Relaxed point defects in SrGeTeO6 (P312)

Each is one defect in a periodic cell, named by the atoms that it adds and removes. Nearby atoms may have rearranged, and its site needn't be the most stable one. Unless it was free, the lattice is the bulk crystal's, which may come from another functional.

One O vacancy (Ge8O47Sr8Te8), relaxed in r2SCAN:
71
Lattice="5.0788 8.7968 0 5.0788 -8.7968 0 0 0 -10.8812" pbc="T T T"
Sr 5.067 -8.736 -10.866
Sr 2.612 4.315 -10.874
O 6.772 -2.669 -9.437
O 1.625 -2.683 -9.255
O 4.074 -1.494 -9.302
O 7.075 0.041 -9.307
O 4.125 1.776 -9.269
O 4.541 4.421 -9.258
O 1.898 0.053 -9.195
O 6.693 2.792 -9.171
O 4.169 7.197 -9.237
O 4.157 -6.965 -9.118
O 6.584 -6.025 -9.075
Te 5.019 -3.02 -8.431
Ge 7.603 -1.516 -8.267
Ge 2.59 -1.424 -8.175
Te 5.123 5.912 -8.168
Te 7.59 1.448 -8.114
Te 2.6 1.483 -8.132
Ge 5.097 2.989 -8.141
Ge 5.132 -6.054 -7.81
O 6.035 -1.817 -7.26
O 3.496 -2.669 -7.154
O 1.009 -1.623 -7.087
O 8.149 -0.082 -7.091
O 3.241 0.017 -7.1
O 5.973 1.653 -7.102
O 3.536 2.794 -7.08
O 5.726 4.418 -7.082
O 3.505 6.068 -7.138
O 5.555 -4.519 -7.023
O 1.055 1.554 -6.916
O 8.572 2.596 -6.893
Sr 2.61 -4.285 -5.463
Sr 7.562 -4.338 -5.472
Sr 5.141 -0.17 -5.5
Sr 10.08 -0.087 -5.409
O 4.166 -7.126 -3.767
O 6.658 -6.043 -3.785
O 4.475 -4.43 -3.762
O 6.621 -2.69 -3.798
O 4.046 -1.705 -3.797
O 9.129 -1.692 -3.794
O 1.888 -0.031 -3.794
O 7.026 -0.004 -3.809
O 4.149 1.626 -3.832
O 6.672 2.765 -3.808
O 4.441 4.366 -3.809
O 6.622 6.077 -3.788
Te 2.552 1.448 -2.753
Ge 5.083 2.909 -2.78
Ge 5.105 -5.863 -2.695
Te 5.052 -2.933 -2.694
Ge 2.497 -1.477 -2.71
Ge 7.585 -1.458 -2.704
Te 7.636 1.479 -2.73
Te 5.033 5.849 -2.717
O 6.015 -1.628 -1.656
O 3.135 -0.037 -1.659
O 6.047 1.702 -1.665
O 3.55 2.694 -1.676
O 5.647 4.367 -1.654
O 3.536 -6.068 -1.617
O 5.688 -4.4 -1.605
O 3.452 -2.739 -1.631
O 8.521 -2.739 -1.646
O 8.218 -0.017 -1.644
O 0.986 1.697 -1.63
O 6.014 7.12 -1.633
Sr 7.483 4.402 -0.054
Sr 5.087 0.051 -0.019
